Relaxed structures: I-42d CuAlSe2(103) on Pnma Sr2Sn(100)

2 cells of CuAlSe2(103) on 2 of Sr2Sn(100), with [010] along [010]; the film is strained by +0.7% and −4.0% in the plane and +2.0% along its normal. The learned potential PET-MAD placed the film on the substrate, for up to three pairs of terminations. DFT then relaxed up to 6 Å on each side of the interface, with the rest of the substrate held and the rest of the film rigid, and the same atoms of each slab alone.

The interface (32 Al, 32 Cu, 64 Se, 24 Sn and 48 Sr atoms), relaxed in r2SCAN+rVV10:
200
Lattice="5.3505 0 0 0 20.1553 0 0 0 64" pbc="T T F"
Sr 1.34 8.2 6.878
Sr 1.34 18.277 6.878
Sr 1.336 4.123 7.36
Sr 1.336 14.201 7.36
Sn 4.017 6.237 8.146
Sn 4.017 16.315 8.146
Sn 1.341 1.127 8.596
Sn 1.341 11.204 8.596
Sr 4.016 9.497 9.314
Sr 4.016 19.574 9.314
Sr 4.018 3.242 10.287
Sr 4.018 13.319 10.287
Sr 1.345 6.861 10.741
Sr 1.345 16.938 10.741
Sr 1.338 0.743 11.905
Sr 1.338 10.821 11.905
Sn 1.338 3.962 12.703
Sn 4.013 9 12.683
Sn 1.338 14.039 12.703
Sn 4.013 19.078 12.683
Sr 4.013 5.782 13.481
Sr 4.013 15.859 13.481
Sr 4.013 1.824 14.611
Sr 4.013 11.902 14.611
Sr 1.338 8.253 14.969
Sr 1.338 18.331 14.969
Sr 1.338 4.296 16.099
Sr 1.338 14.373 16.099
Sn 1.338 1.077 16.897
Sn 4.013 6.116 16.877
Sn 1.338 11.155 16.897
Sn 4.013 16.194 16.877
Sr 4.013 9.335 17.675
Sr 4.013 19.412 17.675
Sr 4.013 3.214 18.805
Sr 4.013 13.292 18.805
Sr 1.338 6.863 19.163
Sr 1.338 16.941 19.163
Sr 1.338 0.743 20.293
Sr 1.338 10.821 20.293
Sn 1.338 3.962 21.091
Sn 4.013 9 21.071
Sn 1.338 14.039 21.091
Sn 4.013 19.078 21.071
Sr 4.013 5.782 21.869
Sr 4.013 15.859 21.869
Sr 4.013 1.824 22.999
Sr 4.013 11.902 22.999
Sr 1.338 8.253 23.357
Sr 1.338 18.331 23.357
Sr 1.338 4.296 24.487
Sr 1.338 14.373 24.487
Sn 1.338 1.077 25.285
Sn 4.013 6.116 25.265
Sn 1.338 11.155 25.285
Sn 4.013 16.194 25.265
Sr 3.974 9.311 25.999
Sr 4.053 19.407 25.963
Sr 3.963 3.242 27.199
Sr 4.011 13.196 27.224
Sr 1.528 16.922 27.74
Sr 1.111 6.802 27.771
Sr 1.566 0.629 28.793
Sn 3.673 8.559 29.123
Sn 1.371 13.925 29.086
Sn 4.247 18.645 29.153
Sn 1.184 3.837 29.26
Sr 0.978 10.623 29.346
Sr 3.738 5.18 30.97
Cu 2.477 13.008 31.119
Sr 4.421 15.474 31.145
Cu 0.545 2.908 31.566
Sr 0.154 19.756 32.133
Sr 3.279 9.422 32.252
Se 2.233 17.258 32.385
Se 0.079 7.093 32.617
Se 0.376 10.927 33.002
Se 2.756 0.899 33.069
Al 1.809 12.897 33.403
Al 4.415 2.711 33.464
Cu 3.202 18.846 33.886
Se 2.83 4.537 33.971
Cu 0.82 8.847 34.036
Se 0.104 14.572 34.028
Al 4.232 6.383 34.514
Al 1.387 16.522 34.458
Se 0.019 18.481 34.992
Cu 1.6 0.263 35.124
Se 2.936 8.394 35.106
Cu 4.466 10.419 35.102
Se 2.882 12.233 35.546
Se 0.157 2.16 35.608
Cu 1.563 4.066 35.975
Cu 4.184 14.179 36.035
Se 2.774 16.115 36.402
Se 0.195 5.999 36.476
Al 1.426 7.986 36.913
Al 4.044 18.063 36.936
Se 0.154 9.971 37.236
Se 2.766 20.041 37.217
Al 1.569 11.892 37.539
Al 4.2 1.794 37.569
Se 2.822 3.698 38.011
Se 0.147 13.776 38.011
Cu 4.178 5.641 38.384
Cu 1.503 15.719 38.384
Se 2.826 7.578 38.779
Se 0.151 17.656 38.779
Cu 4.17 9.515 39.185
Cu 1.495 19.593 39.185
Se 0.146 1.385 39.551
Se 2.821 11.463 39.551
Al 1.495 3.307 39.961
Al 4.17 13.385 39.961
Se 0.141 5.236 40.349
Se 2.817 15.313 40.349
Al 1.495 7.167 40.725
Al 4.17 17.244 40.725
Se 0.147 9.089 41.137
Se 2.822 19.167 41.137
Cu 4.178 0.954 41.511
Cu 1.503 11.032 41.511
Se 2.826 2.892 41.906
Se 0.151 12.969 41.906
Cu 4.17 4.829 42.311
Cu 1.495 14.906 42.311
Se 2.821 6.776 42.678
Se 0.146 16.854 42.678
Al 4.17 8.698 43.087
Al 1.495 18.776 43.087
Se 0.141 0.549 43.476
Se 2.817 10.626 43.476
Al 1.495 2.48 43.852
Al 4.17 12.558 43.852
Se 0.147 4.403 44.264
Se 2.822 14.48 44.264
Cu 1.503 6.345 44.637
Cu 4.178 16.423 44.637
Se 0.151 8.282 45.032
Se 2.826 18.36 45.032
Cu 4.17 0.142 45.438
Cu 1.495 10.22 45.438
Se 2.821 2.089 45.804
Se 0.146 12.167 45.804
Al 4.17 4.011 46.214
Al 1.495 14.089 46.214
Se 2.817 5.94 46.602
Se 0.141 16.017 46.602
Al 4.17 7.871 46.978
Al 1.495 17.949 46.978
Se 2.822 9.794 47.39
Se 0.147 19.871 47.39
Cu 1.503 1.659 47.764
Cu 4.178 11.736 47.764
Se 0.151 3.596 48.159
Se 2.826 13.673 48.159
Cu 1.495 5.533 48.564
Cu 4.17 15.611 48.564
Se 0.146 7.48 48.931
Se 2.821 17.558 48.931
Al 1.495 9.402 49.34
Al 4.17 19.48 49.34
Se 2.817 1.253 49.729
Se 0.141 11.331 49.729
Al 4.17 3.184 50.105
Al 1.495 13.262 50.105
Se 2.822 5.107 50.517
Se 0.147 15.185 50.517
Cu 4.178 7.05 50.89
Cu 1.503 17.127 50.89
Se 2.826 8.987 51.285
Se 0.151 19.064 51.285
Cu 1.479 0.852 51.718
Cu 4.155 10.929 51.718
Se 0.153 2.816 52.069
Se 2.828 12.894 52.069
Al 1.538 4.724 52.47
Al 4.213 14.801 52.47
Se 0.123 6.618 52.855
Se 2.798 16.695 52.855
Al 1.518 8.503 53.273
Al 4.193 18.581 53.273
Se 2.952 0.495 53.571
Se 0.277 10.572 53.571
Cu 4.407 2.357 54.193
Cu 1.731 12.435 54.193
Se 2.846 4.295 54.404
Se 0.17 14.372 54.404
Al 1.073 0.252 54.953
Cu 4.499 6.099 55.006
Al 3.748 10.33 54.953
Cu 1.823 16.177 55.006
Se 2.85 8.203 55.198
Se 0.175 18.281 55.198
Al 0.97 4.18 55.892
Al 3.645 14.258 55.892
Se 0.167 1.949 56.279
Se 2.842 12.026 56.279
Se 0.105 5.835 57.105
Se 2.78 15.912 57.105

The strained slab of I-42d CuAlSe2(103) alone (32 Al, 32 Cu and 64 Se atoms), relaxed in r2SCAN+rVV10:
128
Lattice="5.3505 0 0 0 20.1553 0 0 0 38.4" pbc="T T F"
Se 5.117 7.021 6.766
Se 2.44 17.098 6.765
Se 2.663 0.708 7.367
Se 5.338 10.787 7.367
Cu 1.272 5.569 7.526
Cu 3.948 15.648 7.527
Cu 0.954 8.692 7.966
Cu 3.63 18.767 7.965
Se 2.908 4.511 8.652
Se 0.232 14.59 8.653
Al 3.599 2.236 8.752
Al 0.923 12.314 8.752
Al 4.263 6.551 8.893
Al 1.588 16.628 8.893
Se 2.841 8.463 9.404
Se 0.166 18.54 9.404
Cu 1.796 0.316 9.549
Cu 4.471 10.393 9.549
Se 0.14 2.154 10.177
Se 2.815 12.231 10.177
Cu 1.476 4.155 10.555
Cu 4.151 14.232 10.556
Se 0.13 6.109 10.945
Se 2.805 16.186 10.945
Al 1.51 8.022 11.333
Al 4.185 18.1 11.333
Se 0.111 9.948 11.719
Se 2.786 20.026 11.719
Al 4.165 1.78 12.138
Al 1.49 11.857 12.138
Se 2.812 3.718 12.529
Se 0.137 13.796 12.529
Cu 4.168 5.661 12.902
Cu 1.493 15.738 12.902
Se 2.816 7.598 13.298
Se 0.141 17.675 13.298
Cu 4.16 9.535 13.703
Cu 1.485 19.613 13.703
Se 0.136 1.405 14.07
Se 2.811 11.482 14.07
Al 1.485 3.327 14.479
Al 4.16 13.404 14.479
Se 0.131 5.255 14.867
Se 2.807 15.333 14.867
Al 1.485 7.186 15.244
Al 4.16 17.264 15.244
Se 0.137 9.109 15.656
Se 2.812 19.187 15.656
Cu 4.168 0.974 16.029
Cu 1.493 11.052 16.029
Se 2.816 2.911 16.424
Se 0.141 12.989 16.424
Cu 4.16 4.848 16.829
Cu 1.485 14.926 16.829
Se 2.811 6.796 17.196
Se 0.136 16.873 17.196
Al 4.16 8.718 17.605
Al 1.485 18.795 17.605
Se 0.131 0.568 17.994
Se 2.807 10.646 17.994
Al 1.485 2.5 18.37
Al 4.16 12.577 18.37
Se 0.137 4.422 18.782
Se 2.812 14.5 18.782
Cu 1.493 6.365 19.155
Cu 4.168 16.442 19.155
Se 0.141 8.302 19.551
Se 2.816 18.38 19.551
Cu 4.16 0.162 19.956
Cu 1.485 10.239 19.956
Se 2.811 2.109 20.323
Se 0.136 12.187 20.323
Al 4.16 4.031 20.732
Al 1.485 14.109 20.732
Se 2.807 5.959 21.12
Se 0.131 16.037 21.12
Al 4.16 7.891 21.497
Al 1.485 17.968 21.497
Se 2.812 9.813 21.909
Se 0.137 19.891 21.909
Cu 1.493 1.678 22.282
Cu 4.168 11.756 22.282
Se 0.141 3.615 22.677
Se 2.816 13.693 22.677
Cu 1.485 5.553 23.082
Cu 4.16 15.63 23.082
Se 0.136 7.5 23.449
Se 2.811 17.578 23.449
Al 1.485 9.422 23.858
Al 4.16 19.5 23.858
Se 2.807 1.273 24.247
Se 0.131 11.35 24.247
Al 4.16 3.204 24.623
Al 1.485 13.282 24.623
Se 2.812 5.127 25.035
Se 0.137 15.204 25.035
Cu 4.168 7.069 25.408
Cu 1.493 17.147 25.408
Se 2.816 9.006 25.804
Se 0.141 19.084 25.804
Cu 1.469 0.871 26.236
Cu 4.145 10.949 26.236
Se 0.143 2.836 26.587
Se 2.818 12.914 26.587
Al 1.528 4.743 26.988
Al 4.203 14.821 26.988
Se 0.113 6.637 27.373
Se 2.788 16.715 27.373
Al 1.508 8.523 27.792
Al 4.183 18.601 27.792
Se 2.942 0.514 28.09
Se 0.267 10.592 28.09
Cu 4.397 2.377 28.711
Cu 1.721 12.455 28.711
Se 2.836 4.314 28.922
Se 0.16 14.392 28.922
Al 1.063 0.271 29.471
Cu 4.489 6.119 29.524
Al 3.738 10.349 29.471
Cu 1.813 16.196 29.524
Se 2.84 8.223 29.716
Se 0.165 18.3 29.716
Al 0.96 4.2 30.411
Al 3.635 14.277 30.411
Se 0.157 1.968 30.797
Se 2.832 12.046 30.797
Se 0.095 5.854 31.623
Se 2.77 15.932 31.623

The interface (32 Al, 32 Cu, 64 Se, 24 Sn and 48 Sr atoms), relaxed in r2SCAN+rVV10:
200
Lattice="5.3505 0 0 0 20.1553 0 0 0 64" pbc="T T F"
Sr 1.34 8.2 7.313
Sr 1.34 18.277 7.313
Sr 1.336 4.123 7.795
Sr 1.336 14.201 7.795
Sn 4.017 6.237 8.581
Sn 4.017 16.315 8.581
Sn 1.341 1.127 9.031
Sn 1.341 11.204 9.031
Sr 4.016 9.497 9.749
Sr 4.016 19.574 9.749
Sr 4.018 3.242 10.722
Sr 4.018 13.319 10.722
Sr 1.345 6.861 11.176
Sr 1.345 16.938 11.176
Sr 1.338 0.743 12.34
Sr 1.338 10.821 12.34
Sn 1.338 3.962 13.138
Sn 4.013 9 13.118
Sn 1.338 14.039 13.138
Sn 4.013 19.078 13.118
Sr 4.013 5.782 13.916
Sr 4.013 15.859 13.916
Sr 4.013 1.824 15.046
Sr 4.013 11.902 15.046
Sr 1.338 8.253 15.404
Sr 1.338 18.331 15.404
Sr 1.338 4.296 16.534
Sr 1.338 14.373 16.534
Sn 1.338 1.077 17.332
Sn 4.013 6.116 17.312
Sn 1.338 11.155 17.332
Sn 4.013 16.194 17.312
Sr 4.013 9.335 18.11
Sr 4.013 19.412 18.11
Sr 4.013 3.214 19.24
Sr 4.013 13.292 19.24
Sr 1.338 6.863 19.598
Sr 1.338 16.941 19.598
Sr 1.338 0.743 20.728
Sr 1.338 10.821 20.728
Sn 1.338 3.962 21.526
Sn 4.013 9 21.506
Sn 1.338 14.039 21.526
Sn 4.013 19.078 21.506
Sr 4.013 5.782 22.304
Sr 4.013 15.859 22.304
Sr 4.013 1.824 23.434
Sr 4.013 11.902 23.434
Sr 1.338 8.253 23.792
Sr 1.338 18.331 23.792
Sr 1.338 4.296 24.922
Sr 1.338 14.373 24.922
Sn 1.338 1.077 25.72
Sn 4.013 6.116 25.701
Sn 1.338 11.155 25.72
Sn 4.013 16.194 25.701
Sr 4.071 9.367 26.515
Sr 3.957 19.389 26.579
Sr 3.835 3.18 27.592
Sr 1.158 6.834 27.811
Sr 4.326 13.37 27.776
Sr 1.484 16.876 28.06
Sr 1.946 10.722 29.243
Sr 0.956 0.641 29.258
Sn 4.724 8.939 29.648
Sn 3.555 18.977 29.78
Sn 0.736 4.067 30.089
Sn 1.896 14.124 30.186
Sr 3.46 6.025 30.38
Sr 4.409 16.125 31.045
Sr 3.567 1.995 31.438
Sr 4.968 12.022 31.67
Se 2.56 10.503 32.189
Se 0.904 0.763 32.266
Al 4.243 8.791 32.334
Al 2.291 18.991 32.3
Al 1.951 14.929 33.039
Se 0.938 17.126 33.074
Al 5.095 4.918 33.164
Se 3.385 6.73 33.181
Se 3.584 3.191 34.004
Se 0.607 13.271 34.06
Cu 4.91 1.173 34.225
Cu 1.821 11.219 34.312
Se 0.388 9.27 34.398
Se 3.492 19.402 34.444
Cu 4.739 17.424 34.929
Cu 1.898 7.508 34.983
Se 3.294 15.53 35.126
Se 0.765 5.429 35.307
Al 2.111 3.546 35.823
Al 4.543 13.677 35.894
Se 3.299 11.646 36.126
Se 0.803 1.585 36.199
Al 2.128 19.764 36.408
Al 4.672 9.71 36.479
Se 3.32 7.791 36.889
Se 0.709 17.878 36.887
Cu 4.749 5.894 37.226
Cu 2.09 15.939 37.194
Se 3.438 3.95 37.738
Se 0.696 14.019 37.7
Cu 4.703 1.967 38.074
Cu 2.028 12.044 38.074
Se 3.354 0.02 38.441
Se 0.679 10.097 38.441
Al 2.028 8.175 38.85
Al 4.703 18.253 38.85
Se 0.674 6.247 39.239
Se 3.35 16.325 39.239
Al 2.029 4.316 39.615
Al 4.704 14.393 39.615
Se 0.68 2.393 40.027
Se 3.356 12.471 40.027
Cu 2.036 0.451 40.4
Cu 4.711 10.528 40.4
Se 3.359 8.591 40.795
Se 0.684 18.669 40.795
Cu 4.703 6.654 41.201
Cu 2.028 16.731 41.201
Se 3.354 4.706 41.568
Se 0.679 14.784 41.568
Al 4.703 2.784 41.977
Al 2.028 12.862 41.977
Se 3.35 0.856 42.365
Se 0.674 10.934 42.365
Al 2.029 9.002 42.741
Al 4.704 19.08 42.741
Se 0.68 7.08 43.154
Se 3.356 17.157 43.154
Cu 2.036 5.137 43.526
Cu 4.711 15.215 43.526
Se 0.684 3.2 43.922
Se 3.359 13.278 43.922
Cu 2.028 1.263 44.327
Cu 4.703 11.34 44.327
Se 3.354 9.393 44.694
Se 0.679 19.471 44.694
Al 4.703 7.471 45.103
Al 2.028 17.549 45.103
Se 3.35 5.543 45.492
Se 0.674 15.62 45.492
Al 4.704 3.611 45.868
Al 2.029 13.689 45.868
Se 3.356 1.689 46.28
Se 0.68 11.766 46.28
Cu 2.036 9.824 46.653
Cu 4.711 19.901 46.653
Se 0.684 7.887 47.048
Se 3.359 17.964 47.048
Cu 2.028 5.949 47.454
Cu 4.703 16.027 47.454
Se 0.679 4.002 47.821
Se 3.354 14.08 47.821
Al 2.028 2.08 48.23
Al 4.703 12.158 48.23
Se 0.674 0.152 48.618
Se 3.35 10.229 48.618
Al 4.704 8.298 48.994
Al 2.029 18.376 48.994
Se 3.356 6.375 49.407
Se 0.68 16.453 49.407
Cu 4.711 4.433 49.779
Cu 2.036 14.511 49.779
Se 3.359 2.496 50.175
Se 0.684 12.573 50.175
Cu 4.703 0.558 50.58
Cu 2.028 10.636 50.58
Se 0.679 8.689 50.947
Se 3.354 18.766 50.947
Al 2.028 6.767 51.356
Al 4.703 16.844 51.356
Se 0.66 4.851 51.763
Se 3.335 14.929 51.763
Al 2.056 2.924 52.141
Al 4.731 13.002 52.141
Se 0.665 1.019 52.531
Se 3.341 11.097 52.531
Cu 4.665 9.129 52.901
Cu 1.99 19.207 52.901
Se 3.362 7.133 53.303
Se 0.687 17.21 53.303
Cu 5.023 5.322 53.929
Cu 2.348 15.399 53.929
Se 3.386 3.377 54.061
Se 0.711 13.454 54.061
Al 4.789 1.454 54.582
Al 2.114 11.531 54.582
Al 1.498 7.23 54.76
Se 0.763 9.488 54.797
Al 4.173 17.307 54.76
Se 3.438 19.566 54.797
Cu 1.511 3.592 55.511
Cu 4.186 13.67 55.511
Cu 1.826 0.477 55.947
Cu 4.501 10.555 55.947
Se 0.55 5.686 56.111
Se 3.225 15.764 56.111
Se 0.313 1.918 56.704
Se 2.988 11.996 56.704

The strained slab of I-42d CuAlSe2(103) alone (32 Al, 32 Cu and 64 Se atoms), relaxed in r2SCAN+rVV10:
128
Lattice="5.3505 0 0 0 20.1553 0 0 0 38.4" pbc="T T F"
Se 0.604 0.764 6.758
Se 3.279 10.842 6.758
Se 3.369 6.969 7.596
Se 0.693 17.046 7.596
Al 4.146 9.21 8
Al 1.47 19.287 8
Se 3.38 3.129 8.664
Se 0.705 13.207 8.663
Cu 5.014 1.071 8.867
Al 4.257 5.27 8.931
Cu 2.339 11.149 8.867
Al 1.582 15.347 8.931
Se 0.694 9.308 9.458
Se 3.37 19.386 9.458
Cu 2.224 7.359 9.672
Cu 4.899 17.437 9.672
Se 0.8 5.488 10.301
Se 3.475 15.566 10.301
Al 2.041 3.41 10.595
Al 4.716 13.488 10.595
Se 0.644 1.532 11.027
Se 3.32 11.609 11.027
Al 4.741 9.717 11.404
Al 2.066 19.795 11.404
Se 3.353 7.803 11.797
Se 0.678 17.881 11.797
Cu 4.699 5.844 12.173
Cu 2.024 15.922 12.173
Se 3.342 3.904 12.575
Se 0.667 13.982 12.575
Cu 4.702 1.977 12.995
Cu 2.026 12.055 12.995
Se 3.353 0.03 13.362
Se 0.677 10.107 13.362
Al 2.026 8.185 13.771
Al 4.701 18.263 13.771
Se 0.673 6.257 14.159
Se 3.348 16.335 14.159
Al 2.027 4.326 14.536
Al 4.702 14.404 14.536
Se 0.679 2.403 14.948
Se 3.354 12.481 14.948
Cu 2.035 0.461 15.321
Cu 4.71 10.538 15.321
Se 3.358 8.601 15.716
Se 0.683 18.679 15.716
Cu 4.702 6.664 16.121
Cu 2.026 16.741 16.121
Se 3.353 4.717 16.488
Se 0.677 14.794 16.488
Al 4.701 2.795 16.897
Al 2.026 12.872 16.897
Se 3.348 0.866 17.286
Se 0.673 10.944 17.286
Al 2.027 9.013 17.662
Al 4.702 19.09 17.662
Se 0.679 7.09 18.074
Se 3.354 17.168 18.074
Cu 2.035 5.147 18.447
Cu 4.71 15.225 18.447
Se 0.683 3.21 18.843
Se 3.358 13.288 18.843
Cu 2.026 1.273 19.248
Cu 4.702 11.351 19.248
Se 3.353 9.403 19.615
Se 0.677 19.481 19.615
Al 4.701 7.481 20.024
Al 2.026 17.559 20.024
Se 3.348 5.553 20.412
Se 0.673 15.63 20.412
Al 4.702 3.622 20.789
Al 2.027 13.699 20.789
Se 3.354 1.699 21.201
Se 0.679 11.777 21.201
Cu 2.035 9.834 21.574
Cu 4.71 19.912 21.574
Se 0.683 7.897 21.969
Se 3.358 17.974 21.969
Cu 2.026 5.96 22.374
Cu 4.702 16.037 22.374
Se 0.677 4.012 22.741
Se 3.353 14.09 22.741
Al 2.026 2.09 23.15
Al 4.701 12.168 23.15
Se 0.673 0.162 23.539
Se 3.348 10.24 23.539
Al 4.702 8.308 23.915
Al 2.027 18.386 23.915
Se 3.354 6.386 24.327
Se 0.679 16.463 24.327
Cu 4.71 4.443 24.7
Cu 2.035 14.521 24.7
Se 3.358 2.506 25.096
Se 0.683 12.584 25.096
Cu 4.702 0.569 25.501
Cu 2.026 10.646 25.501
Se 0.677 8.699 25.868
Se 3.353 18.777 25.868
Al 2.026 6.777 26.277
Al 4.701 16.855 26.277
Se 0.659 4.861 26.684
Se 3.334 14.939 26.684
Al 2.054 2.934 27.062
Al 4.73 13.012 27.062
Se 0.664 1.029 27.452
Se 3.339 11.107 27.452
Cu 4.663 9.139 27.822
Cu 1.988 19.217 27.822
Se 3.361 7.143 28.224
Se 0.686 17.221 28.224
Cu 5.022 5.332 28.85
Cu 2.347 15.41 28.85
Se 3.385 3.387 28.982
Se 0.71 13.465 28.982
Al 4.788 1.464 29.502
Al 2.112 11.541 29.502
Al 1.497 7.24 29.68
Se 0.762 9.498 29.718
Al 4.172 17.318 29.68
Se 3.437 19.576 29.718
Cu 1.509 3.603 30.432
Cu 4.184 13.68 30.432
Cu 1.824 0.488 30.867
Cu 4.499 10.565 30.867
Se 0.548 5.696 31.032
Se 3.224 15.774 31.032
Se 0.312 1.928 31.625
Se 2.987 12.006 31.625
